Relaxed structures: AlZn on amorphous HfO2

The learned potential PET-MAD made the oxide and the electrode by melting and quenching. DFT then relaxed the atoms toward forces of 0.1 eV/Å.

A periodic stack of oxide and electrode (Al38Hf42O84Zn38), relaxed in r2SCAN:
202
Lattice="10.5 0 0 0 10.5 0 0 0 26.4388" pbc="T T T"
Hf 4.544 9.752 0.052
Hf 1.292 1.183 0.297
O 7.92 5.071 0.514
Hf 10.31 8.421 0.639
Hf 7.836 0.944 0.69
O 9.839 1.894 0.79
O 5.908 1.788 0.853
Hf 2.368 4.262 0.899
O 0.121 4.555 1.318
O 1.057 9.994 1.298
O 8.881 9.742 1.415
O 6.33 9.837 1.565
O 6.717 7.047 1.698
O 1.297 7.521 1.713
O 5.64 4.423 1.831
O 1.876 2.435 1.859
O 3.808 9.137 1.853
O 7.797 2.906 2.139
O 9.387 7.193 2.099
O 2.235 5.232 2.609
Hf 7.347 5.244 2.585
Hf 9.785 2.932 2.661
Hf 7.876 8.456 2.685
Hf 5.683 2.554 2.803
Hf 2.098 8.98 2.909
O 4.068 1.126 2.977
Hf 0.498 6.054 3.038
Hf 5.145 9.99 3.25
O 9.206 4.769 3.405
O 4.11 3.455 3.699
Hf 2.509 2.212 3.837
O 1.478 0.255 3.866
O 6.485 1.061 3.92
O 9.136 1.5 3.954
O 0.721 3.156 4.104
O 7.617 6.58 4.172
O 6.487 8.87 4.213
O 6.684 3.872 4.34
O 1.159 7.685 4.268
O 9.047 9.066 4.301
O 3.699 8.975 4.358
Hf 10.233 0.116 4.906
O 4.504 5.942 5.066
O 0.159 5.574 5.331
Hf 7.516 2.114 5.418
Hf 8.53 5.358 5.495
Hf 4.618 4.052 5.584
O 2.695 3.185 5.701
O 9.047 3.402 5.824
Hf 4.241 7.681 5.792
Hf 7.651 8.805 5.887
O 5.572 2.26 6.142
O 8.332 0.277 6.208
Hf 0.66 3.48 6.205
O 0.468 1.421 6.332
Hf 0.729 7.364 6.325
O 0.442 9.379 6.444
O 8.893 7.297 6.521
O 5.931 8.168 6.684
O 2.596 7.468 6.801
Al 1.032 0.209 7.619
Al 6.767 4.809 7.833
Al 5.396 1.929 7.927
Al 8.112 0.379 8.144
Zn 3.544 0.136 8.223
Zn 5.827 9.747 8.193
Al 8.521 6.848 8.322
Zn 4.217 4.678 8.506
Zn 2.565 2.403 8.569
Zn 9.499 4.518 8.638
Al 1.584 4.819 8.644
Zn 7.665 2.703 8.951
Zn 10.117 2.057 9.161
Zn 5.845 6.733 9.378
Zn 3.101 6.884 9.357
Al 0.353 7.115 9.584
Zn 10.055 9.858 9.571
Al 2.109 9.305 9.898
Al 7.55 8.757 9.957
Zn 4.701 8.878 10.33
Al 6.037 4.157 10.402
Zn 6.504 1.042 10.556
Zn 3.788 1.051 10.651
Al 3.104 3.709 10.834
Zn 1.301 1.435 10.912
Al 8.435 5.816 10.886
Al 0.257 4.043 11.118
Zn 8.217 3.131 11.6
Zn 8.635 10.388 11.62
Zn 4.116 5.998 11.651
Zn 0.07 6.792 12.086
Zn 0.561 9.632 12.053
Zn 5.106 2.623 12.326
Zn 5.033 10.357 12.511
Zn 6.44 5.541 12.673
Al 2.337 7.839 12.787
Al 7.816 8.011 12.77
Al 1.971 5.082 12.933
Zn 2.566 0.809 13.034
Al 10.272 1.769 13.015
Zn 5.124 7.825 13.012
Zn 7.211 1.306 13.123
Al 8.914 5.455 13.704
Al 4.426 4.447 14.17
Zn 8.926 10.28 14.221
Al 10.227 8.004 14.334
Al 7.03 3.617 14.442
Zn 0.167 3.77 14.518
Zn 3.555 9.366 14.504
Zn 4.722 1.539 14.635
Al 6.3 9.513 14.785
Al 0.992 10.411 14.957
Zn 2.299 2.368 15.142
Zn 2.205 5.011 15.472
Al 1.975 7.607 15.646
Zn 7.281 1.325 15.678
Al 4.864 6.924 15.693
Al 7.818 7.207 15.677
Al 9.628 5.225 16.49
Al 8.656 9.598 16.773
Al 4.247 4.527 16.993
Zn 3.734 8.98 17.031
Al 4.755 0.755 17.192
Zn 8.504 3.07 17.197
Zn 0.747 3.287 17.183
Zn 10.189 7.608 17.197
Al 6.948 5.253 17.332
Al 1.962 0.498 17.396
Zn 9.99 1.089 17.496
Al 6.226 8.712 17.595
Zn 6.032 2.844 17.657
Al 1.314 5.667 18.179
Al 3.815 6.748 18.337
Al 7.357 0.776 18.365
Al 2.94 2.745 18.405
Al 1.672 8.521 18.392
O 7.07 5.633 19.076
O 0.552 5.855 19.853
O 4.487 7.041 20.02
O 2.69 2.459 20.149
O 7.311 0.685 20.171
O 8.939 3.65 20.159
Hf 6.594 7.265 20.191
O 1.838 8.457 20.292
Hf 7.062 3.982 20.389
Hf 1.442 0.615 20.48
O 8.416 8.105 20.538
O 3.678 10.468 20.459
O 10.171 10.021 20.561
O 5.269 2.97 20.726
Hf 10.404 7.676 20.738
Hf 5.375 0.961 21.051
Hf 10.445 4.442 21.108
Hf 3.733 8.596 21.094
O 5.821 9.007 21.308
O 0.511 2.221 21.397
O 6.561 5.659 21.45
Hf 8.374 10.015 21.53
Hf 3.39 3.33 21.868
O 1.704 4.541 22.139
O 9.721 6.059 22.052
O 1.667 0.044 22.413
O 7.346 3.466 22.474
O 6.666 0.497 22.633
O 4.224 1.626 22.603
O 0.18 8.326 22.653
O 9.201 0.746 22.89
O 3.742 8.912 23.056
O 4.171 4.68 23.178
O 7.944 8.636 23.183
Hf 0.517 1.573 23.318
Hf 6.213 5.043 23.342
O 5.47 7.067 23.319
Hf 5.99 9.127 23.533
O 2.302 6.824 23.618
O 2.349 2.732 23.711
Hf 7.79 1.945 23.895
Hf 9.426 7.22 23.944
Hf 1.743 9.005 23.895
O 9.713 2.913 24.123
Hf 1.768 4.854 24.188
O 7.807 5.907 24.307
O 5.859 2.911 24.467
O 5.093 0.144 24.721
Hf 4.089 1.931 24.695
Hf 3.978 6.93 24.73
O 10.435 5.466 24.773
O 0.968 0.313 24.895
O 0.433 8.152 25.173
O 7.736 0.395 25.306
O 5.522 5.515 25.466
O 5.699 8.264 25.541
O 3.139 8.609 25.558
O 7.901 2.863 25.813
O 1.193 3.338 25.833
O 2.768 5.601 25.816
O 8.685 7.798 25.858
Hf 9.641 3.982 25.977
Hf 7.055 6.783 26.139
O 3.236 0.83 26.27
O 3.989 3.334 26.292
Hf 6.07 3.708 26.413

A periodic stack of oxide and electrode (Al38Hf42O84Zn38), relaxed in r2SCAN:
202
Lattice="10.5 0 0 0 10.5 0 0 0 26.82" pbc="T T T"
O 6.054 5.134 0.004
O 6.688 1.012 0.093
O 3.821 3.801 0.131
Hf 8.047 5.717 0.064
Hf 2.704 2.053 0.188
O 1.291 6.095 0.321
Hf 6.183 3.075 0.71
O 8.139 3.716 0.703
Hf 5.147 0.042 0.989
Hf 5.474 7.119 1.035
O 1.215 8.602 1.01
O 3.998 8.8 1.053
O 3.626 6.334 1.254
O 9.219 8.441 1.271
O 6.591 9.053 1.266
O 9.55 5.673 1.383
O 2.019 0.627 1.519
Hf 10.254 3.767 1.638
O 4.613 1.933 1.662
Hf 10.437 10.174 1.658
O 1.851 3.2 1.8
O 7.187 6.43 1.98
Hf 0.352 7.041 2.123
O 10.165 1.789 2.193
Hf 3.41 4.565 2.213
O 5.428 4.369 2.261
O 7.013 2.429 2.692
O 8.548 10.318 2.755
Hf 7.739 8.378 2.899
O 0.792 5.131 3.113
O 5.077 10.444 3.054
O 2.078 7.619 3.348
O 5.323 7.784 3.291
Hf 3.629 8.971 3.264
Hf 1.837 1.565 3.357
Hf 7.081 4.697 3.442
O 8.978 3.805 3.608
O 0.597 10.208 3.601
Hf 8.712 1.57 3.747
O 9.473 7.487 3.667
Hf 5.364 1.864 3.812
O 3.418 2.899 3.841
O 3.515 5.461 3.942
O 2.906 0.155 4.42
O 0.557 2.408 4.605
O 7.215 6.306 4.587
O 5.867 3.816 4.77
O 6.998 1.127 4.868
Hf 0.248 4.317 4.904
O 7.416 8.802 4.867
Hf 2.531 6.754 5.201
O 3.758 8.463 5.304
O 9.377 0.636 5.438
Hf 5.731 7.536 5.533
Hf 4.007 4.046 5.607
Hf 0.396 9.7 5.583
Hf 8.911 7.187 5.7
O 0.743 7.671 5.677
O 4.563 1.761 5.768
O 1.955 4.855 5.788
O 9.529 5.338 6.071
O 4.451 6.053 6.085
Hf 7.686 10.355 6.322
Hf 3.822 0.07 6.372
O 9.281 8.982 6.614
O 5.655 9.542 6.63
O 7.211 7.12 6.936
O 1.761 10.296 6.907
Zn 9.795 4.639 8.031
Zn 8.774 2.257 8.145
Zn 0.806 2.715 8.346
Al 3.438 2.917 8.318
Al 6.808 6.656 8.625
Al 5.686 9.194 8.589
Al 6.158 2.191 8.666
Al 1.672 10.44 8.759
Zn 4.218 7.035 8.911
Zn 5.137 4.682 9.008
Al 1.867 5.099 9.075
Al 8.012 0.02 9.201
Zn 7.674 4.292 9.285
Al 4.104 0.575 9.509
Zn 9.905 6.563 9.674
Al 1.989 7.845 9.712
Zn 10.181 9.028 9.762
Zn 10.288 1.045 10.238
Zn 2.124 2.145 10.485
Al 7.792 8.169 10.544
Al 10.156 3.779 10.692
Zn 7.923 2.033 10.816
Al 3.691 4.337 11.198
Al 6.107 10.448 11.253
Zn 6.15 3.725 11.401
Al 4.671 7.838 11.371
Al 8.197 5.608 11.672
Al 1.39 5.759 11.688
Zn 4.186 1.629 12.15
Zn 2.159 8.307 12.344
Al 1.563 0.476 12.459
Zn 9.619 1.958 12.702
Zn 5.92 5.859 12.745
Zn 9.255 7.926 12.9
Zn 6.676 8.507 13.013
Al 6.937 1.898 13.241
Al 1.967 3.102 13.24
Zn 3.456 6.096 13.187
Zn 10.104 4.515 13.275
Al 4.181 9.709 13.334
Zn 8.614 10.248 13.804
Al 4.737 3.743 14.046
Zn 0.821 6.563 14.129
Zn 0.566 9.216 14.129
Al 8.065 6.02 14.415
Zn 4.88 1.265 14.769
Al 0.253 1.278 14.933
Zn 8.489 3.256 14.851
Zn 2.982 7.916 15.031
Al 5.286 6.293 15.226
Zn 2.77 5.209 15.503
Zn 7.346 8.524 15.473
Zn 0.584 3.903 15.587
Al 7.353 0.998 15.822
Al 2.744 2.132 15.862
Al 4.94 9.378 15.939
Al 1.439 9.892 16.565
Zn 9.236 9.824 16.701
Al 7.609 4.969 16.828
Al 1.065 7.158 16.813
Zn 8.962 7.164 16.901
Al 4.696 4.208 17.233
Al 9.25 2.671 17.306
Zn 5.087 1.512 17.418
Zn 10.344 5.129 17.842
Zn 1.781 3.477 17.923
Al 5.386 6.994 17.877
Zn 3.122 8.395 17.875
Zn 2.918 5.832 18.1
Zn 0.125 0.741 18.29
Zn 7.378 0.712 18.421
Al 2.763 0.855 18.382
Al 7.51 8.65 18.46
Al 6.875 3.152 18.551
Al 5.07 9.786 18.789
O 9.981 5.902 19.719
Hf 7.975 5.984 19.774
O 7.016 4.117 20.053
Al 9.064 0.656 20.182
O 2.741 1.135 20.162
O 7.845 8.013 20.179
Hf 1.006 2.251 20.587
O 5.052 9.884 20.687
O 1.29 4.164 21.022
O 6.023 6.27 21.065
O 9.556 2.124 21.229
Hf 6.128 8.236 21.316
O 4.19 3.07 21.474
Hf 0.363 5.978 21.528
Hf 5.727 4.361 21.635
Hf 4.095 0.924 21.695
O 8.617 10.364 21.769
O 8.791 5.852 21.904
O 2.412 6.156 22.085
O 2.685 9.778 22.334
O 1.9 2.055 22.483
O 0.394 7.9 22.494
O 6.125 1.119 22.675
Hf 8.096 1.692 22.701
O 7.21 3.584 22.667
Hf 2.64 4.067 22.659
O 7.339 8.316 22.913
O 4.707 7.912 22.983
Hf 9.362 9.059 23.134
Hf 2.644 7.873 23.15
O 4.51 4.851 23.255
O 0.328 4.963 23.352
Hf 8.573 4.859 23.592
O 3.936 1.137 23.742
O 10.475 0.235 23.824
Hf 2.077 0.338 23.968
O 9.24 2.949 23.997
O 6.843 5.728 24.323
Hf 6.143 7.646 24.471
O 7.961 0.835 24.582
O 2.579 4.047 24.716
Hf 5.729 1.034 24.765
O 2.005 6.724 24.792
O 2.472 9.108 24.938
O 8.942 8.664 24.995
Hf 9.928 1.631 25.327
Hf 4.671 4.735 25.277
Hf 0.886 5.112 25.35
O 6.069 9.548 25.321
O 5.794 2.997 25.376
O 9.36 5.589 25.369
O 1.455 1.421 25.574
O 4.539 6.911 25.716
O 4.09 0.815 26.227
O 7.09 7.459 26.357
Hf 7.913 9.529 26.436
O 0.189 3.394 26.475
Hf 2.564 7.655 26.581
O 9.483 0.351 26.8

A periodic stack of oxide and electrode (Al38Hf42O84Zn38), relaxed in r2SCAN:
202
Lattice="10.5 0 0 0 10.5 0 0 0 27.0065" pbc="T T T"
Hf 0.939 4.137 0.063
Hf 1.2 0.681 0.436
O 0.791 9.219 0.423
Hf 7.87 3.968 0.507
O 9.445 0.625 0.599
Hf 4.802 5.831 0.587
O 3.09 7.591 0.629
O 7.372 9.212 0.621
O 6.957 5.72 0.771
O 9.397 7.588 0.972
O 5.589 1.354 1.196
Hf 3.896 2.972 1.151
Hf 1.047 7.415 1.3
O 9.792 3.641 1.488
O 5.425 7.447 1.748
O 1.926 3.411 1.848
Hf 7.507 7.471 1.75
O 2.665 10.335 1.829
Hf 4.279 9.134 1.934
O 7.513 2.9 2.232
O 4.479 4.764 2.235
Hf 9.3 1.758 2.302
O 0.713 1.123 2.411
O 0.88 5.973 2.746
O 0.548 8.522 3.108
Hf 6.142 1.573 3.193
O 4.278 2.472 3.156
O 7.992 0.587 3.293
O 5.208 10.194 3.364
O 7.894 5.932 3.462
O 7.473 8.438 3.46
O 3.25 8.411 3.642
Hf 1.536 10.209 3.621
Hf 1.086 4.065 3.658
O 9.767 2.779 4.055
Hf 4.576 4.264 4.205
Hf 10.431 7.06 4.43
O 6.429 3.375 4.511
O 2.718 5.001 4.512
Hf 8.345 4.22 4.569
O 10.3 0.158 4.726
O 10.205 5.086 4.834
O 5.164 6.165 4.79
Hf 8.171 9.859 4.946
O 2.87 0.37 5.01
Hf 7.021 7.064 5.013
Hf 3.223 7.055 5.082
O 6.327 0.888 5.287
O 1.442 2.731 5.26
O 8.966 7.996 5.387
Hf 4.716 9.915 5.417
O 1.367 7.336 5.631
O 6.499 8.872 5.747
Hf 10.098 1.739 5.993
O 4.423 3.148 6.003
O 7.762 5.5 6.114
O 8.283 2.843 6.164
O 3.987 8.307 6.349
Hf 2.816 1.941 6.504
Hf 6.274 2.395 6.606
O 8.722 0.252 6.702
O 4.436 0.648 7.05
O 1.105 1.08 7.251
Al 8.258 5.579 7.875
Al 8.526 0.307 8.488
Zn 4.239 8.066 8.723
Al 4.35 0.144 8.842
Zn 2.086 3.908 8.751
Zn 2.025 6.543 8.833
Zn 9.176 2.897 8.926
Al 0.673 1.056 9.002
Zn 8.592 7.97 8.973
Zn 10.364 5.127 9.287
Al 4.247 5.518 9.331
Zn 6.597 1.548 9.432
Al 4.328 2.844 9.35
Zn 6.431 6.85 9.378
Al 6.71 4.198 9.495
Zn 6.492 9.364 9.487
Zn 2.152 9.244 9.78
Zn 0.284 7.424 10.231
Zn 9.931 9.71 10.293
Zn 2.746 1.183 10.608
Zn 0.716 2.863 10.805
Zn 8.493 6.382 11.019
Zn 8.886 3.896 11.337
Zn 8.527 1.274 11.359
Al 2.951 7.063 11.356
Zn 5.616 0.319 11.513
Al 2.949 4.103 11.459
Zn 5.486 8.179 11.622
Zn 6.365 2.879 11.815
Al 5.819 5.525 11.898
Al 0.457 0.379 12.526
Al 3.146 9.831 12.497
Al 10.11 7.989 12.743
Al 4.061 1.917 13.115
Zn 8.361 9.875 13.237
Al 7.441 7.369 13.345
Al 0.647 3.15 13.353
Zn 9.4 5.439 13.429
Al 1.516 6.048 13.495
Zn 6.726 1.27 13.806
Zn 8.448 3.096 13.757
Al 4.071 4.696 13.847
Zn 3.917 7.631 13.773
Zn 5.746 9.458 13.863
Al 6.718 4.827 14.62
Al 1.492 8.798 14.632
Al 2.056 1.13 14.845
Al 9.632 1.101 14.937
Zn 9.373 8.874 15.516
Al 1.909 4.058 15.597
Al 4.901 0.878 15.703
Zn 8.389 6.532 15.66
Al 3.211 6.525 15.966
Al 7.279 2.294 16.247
Al 0.476 6.431 16.16
Zn 4.923 8.601 16.207
Zn 9.117 4.212 16.396
Al 4.564 3.881 16.601
Zn 6 6.239 16.725
Al 0.833 10.299 17.015
Zn 8.624 0.147 17.294
Al 7.427 8.35 17.284
Zn 2.302 2.19 17.436
Zn 3.422 10.285 17.62
Zn 10.148 2.044 17.918
Zn 0.812 4.299 17.919
Al 2.147 7.964 18.065
Zn 6.047 10.4 18.074
Zn 6.714 3.997 18.233
Al 3.944 5.926 18.477
Al 4.668 2.043 18.627
Al 10.098 6.674 18.647
Al 7.417 6.446 19.02
Al 7.721 1.747 19.135
Al 5.216 8.163 19.302
Al 9.113 4.13 19.41
O 3.724 5.187 20.196
O 0.978 0.453 20.398
O 4.019 1.938 20.368
Hf 1.745 5.186 20.423
O 0.316 6.721 20.414
Hf 0.867 9.007 20.68
O 9.261 9.002 20.72
O 7.775 1.372 20.933
Hf 5.437 5.843 21.124
O 4.83 8.052 21.147
O 1.404 3.294 21.161
O 9.299 4.392 21.226
Hf 2.292 1.478 21.413
O 6.151 3.892 21.392
Hf 5.781 1.823 21.534
Hf 9.089 7.002 21.753
Hf 8.259 10.101 22.035
O 6.142 10.323 22.047
O 2.337 9.633 22.104
O 7.245 6.041 22.282
O 2.003 5.352 22.508
O 0.262 8.111 22.49
Hf 4.425 9.426 22.547
O 4.035 1.075 22.727
Hf 7.833 4.06 22.675
O 7.859 8.283 22.886
Hf 0.573 3.862 23.038
O 4.708 6.026 23.033
O 9.721 0.152 23.283
O 6.739 2.376 23.312
O 1.644 2.03 23.383
O 9.636 5.638 23.358
O 9.36 2.949 23.672
Hf 0.927 9.288 23.97
Hf 6.518 6.916 24.072
Hf 3.094 5.52 24.237
O 5.191 8.587 24.18
O 3.996 3.517 24.437
O 6.918 4.794 24.426
O 2.36 7.419 24.547
Hf 3.219 1.576 24.679
O 2.862 9.996 24.735
O 1.279 4.532 24.825
Hf 5.913 3.159 25.033
Hf 9.383 1.473 25.084
O 10.256 8.193 25.162
O 5.185 1.223 25.28
Hf 9.722 6.235 25.285
O 7.922 7.112 25.447
O 8.044 10.424 25.424
O 0.36 0.112 25.494
O 4.77 6.522 25.608
Hf 3.737 8.351 25.709
O 7.594 2.357 26.174
O 9.282 4.571 26.243
O 0.364 2.375 26.305
Hf 6.399 0.317 26.661
O 2.888 1.739 26.733
Hf 9.275 9.235 26.673
O 0.717 6.148 26.81
O 5.534 3.82 26.981
O 3.083 4.638 26.968
O 4.801 9.561 26.952

A periodic stack of oxide and electrode (Al38Hf42O84Zn38), relaxed in r2SCAN:
202
Lattice="10.5 0 0 0 10.5 0 0 0 26.1953" pbc="T T T"
Hf 8.287 4.546 0.195
Hf 0.579 6.467 0.224
Hf 8.421 9.455 0.222
Hf 5.689 6.799 0.366
O 1.996 0.248 0.69
O 9.762 7.997 0.712
O 7.154 0.695 0.947
O 5.012 3.078 0.916
O 4.531 0.333 0.99
O 6.817 8.55 1.074
O 1.908 5.329 1.312
O 1.705 7.942 1.256
O 7.255 5.851 1.436
O 4.278 8.08 1.403
O 9.981 5.122 1.476
O 4.381 5.533 1.525
O 2.537 2.854 1.609
O 0.044 2.194 1.684
O 8.031 3.448 1.969
O 9.226 10.028 2.092
Hf 8.605 1.515 2.338
Hf 5.943 9.954 2.295
Hf 0.883 3.907 2.514
Hf 3.012 6.819 2.455
Hf 2.791 0.973 2.625
Hf 4.607 3.811 2.705
Hf 0.04 8.512 2.675
O 1.367 10.048 3.145
Hf 8.156 5.277 3.259
O 6.918 0.924 3.395
O 4.143 10.106 3.39
O 9.284 6.996 3.481
O 2.637 4.504 3.564
O 4.088 2.27 3.768
O 6.035 4.707 3.783
O 1.521 7.237 3.771
O 9.797 4.02 4.036
O 4.143 7.1 4.091
O 6.469 9.018 4.06
O 9.335 1.23 4.247
O 1.674 1.759 4.304
O 9.993 9.14 4.731
Hf 7.692 0.091 5.095
O 7.594 6.127 5.115
Hf 1.035 10.382 5.12
Hf 4.75 9.194 5.151
Hf 2.838 3.261 5.347
O 2.628 9.157 5.544
Hf 5.546 5.787 5.559
Hf 2.53 7.022 5.593
Hf 9.136 7.416 5.613
Hf 9.716 2.693 5.718
O 3.52 5.182 5.869
O 5.792 0.208 5.992
O 7.759 1.87 6.125
O 0.541 6.784 6.16
O 1.079 3.508 6.337
O 4.819 7.551 6.318
O 7.956 8.955 6.366
O 3.948 2.203 6.508
O 0.118 1.005 6.577
O 5.928 4.152 6.69
Hf 5.844 2.053 7.027
Al 0.67 6.579 8.014
Al 0.743 3.869 8.106
Al 7.426 8.905 8.126
Zn 8.754 3.796 8.178
Al 0.528 0.661 8.344
Al 8.488 6.36 8.392
Zn 1.98 8.951 8.4
Al 6.288 4.531 8.46
Zn 3.17 6.804 8.763
Zn 4.593 8.903 8.81
Zn 3.307 0.522 8.859
Zn 6.003 6.958 9
Al 10.007 8.694 9.152
Zn 5.974 0.382 9.392
Zn 8.55 0.29 9.48
Al 4.589 2.705 9.709
Zn 1.938 2.316 9.87
Zn 7.33 2.639 9.943
Zn 9.894 2.352 10.06
Zn 4.484 5.321 10.225
Al 1.855 4.959 10.299
Zn 9.442 4.887 10.407
Zn 8.132 7.372 10.75
Zn 1.727 9.195 10.989
Zn 6.789 5.202 11.337
Al 0.311 6.943 11.274
Al 4.267 9.693 11.514
Zn 7.006 9.748 11.588
Zn 5.567 7.42 11.684
Zn 9.627 9.4 11.685
Al 5.849 1.59 11.951
Zn 3.32 2.704 12.085
Al 2.914 7.11 12.126
Al 1.073 0.964 12.153
Zn 8.715 1.146 12.302
Zn 10.384 3.361 12.435
Zn 7.613 3.378 12.745
Zn 4.662 5.149 12.88
Zn 8.999 5.505 12.852
Zn 2.097 4.755 13.135
Al 7.934 7.881 13.235
Zn 4.165 0.638 13.662
Al 2.259 9.298 13.693
Zn 5.496 8.766 13.969
Al 0.659 6.957 14.061
Al 10.092 9.428 14.348
Al 5.493 3.095 14.366
Zn 10.409 1.564 14.52
Al 2.382 2.345 14.557
Al 7.856 1.789 14.867
Al 0.205 4.262 14.943
Al 5.975 6.038 14.969
Al 3.377 7.164 14.969
Zn 8.632 6.253 15.197
Zn 7.766 8.918 15.539
Zn 5.905 0.363 15.596
Zn 3.433 4.605 15.59
Al 3.415 10.128 16.055
Al 7.103 3.969 16.564
Zn 1.302 8.756 16.614
Al 5.502 8.361 16.737
Al 4.323 2.203 16.797
Zn 9.474 2.398 16.83
Zn 1.46 6.045 16.859
Al 9.656 10.239 16.974
Zn 9.563 5.042 17.204
Al 1.596 1.45 17.307
Al 4.867 5.666 17.594
Zn 7.457 6.486 17.586
Al 7.184 1.233 17.692
Al 9.836 7.6 17.818
Al 3.289 7.897 17.999
Al 2.752 4.029 18.101
Al 7.504 9.051 18.241
Al 0.27 3.449 18.696
Al 5.812 3.419 18.8
O 1.994 0.714 18.946
O 0.102 7.818 19.451
O 3.248 8.637 19.717
Hf 1.334 9.446 19.686
O 3.004 3.736 19.934
O 4.883 0.343 20.037
Hf 3.443 1.759 19.964
O 7.177 8.769 20.075
O 6.731 3.837 20.327
O 10.364 3.019 20.405
O 9.084 5.588 20.448
O 5.337 6.864 20.45
O 10.319 0.052 20.537
Hf 5.067 8.964 20.649
Hf 3.872 5.411 20.708
O 8.177 1.576 20.808
Hf 7.365 6.758 20.786
Hf 6.159 1.767 21.111
O 2.1 6.077 21.059
Hf 8.513 3.751 21.216
Hf 0.267 6.758 21.169
Hf 8.504 10.035 21.256
O 2.237 0.73 21.622
O 1.224 8.569 21.733
O 8.973 7.908 21.844
Hf 0.288 1.588 21.863
O 4.325 2.159 21.908
O 6.508 10.318 21.975
O 4.65 4.916 22.424
O 7.561 5.315 22.486
O 4.2 9.053 22.484
O 6.61 7.654 22.633
O 1.597 3.183 22.652
O 6.949 2.787 22.835
O 9.256 0.459 22.895
O 9.549 3.028 22.887
O 10.273 5.837 22.91
Hf 2.303 9.514 23.067
Hf 3.061 2.002 23.473
Hf 8.428 6.795 23.676
Hf 6.016 9.22 23.729
Hf 5.928 4.454 23.798
O 1.318 0.763 23.927
Hf 0.501 4.27 23.982
Hf 8.387 1.846 24.212
O 3.953 0.334 24.589
O 6.795 0.496 24.589
O 4.524 2.977 24.586
O 7.956 8.539 24.635
O 2.103 8.565 24.763
O 1.765 5.464 25.042
O 7.071 5.826 25.022
O 1.996 2.93 25.178
O 9.556 5.803 25.206
O 5.018 8.339 25.229
O 9.819 3.166 25.343
O 4.662 5.463 25.253
O 7.142 3.11 25.395
O 9.452 0.613 25.638
Hf 5.52 1.544 25.846
Hf 0.735 1.507 26.01
Hf 3.301 4.289 26.115
Hf 3.31 9.28 26.176
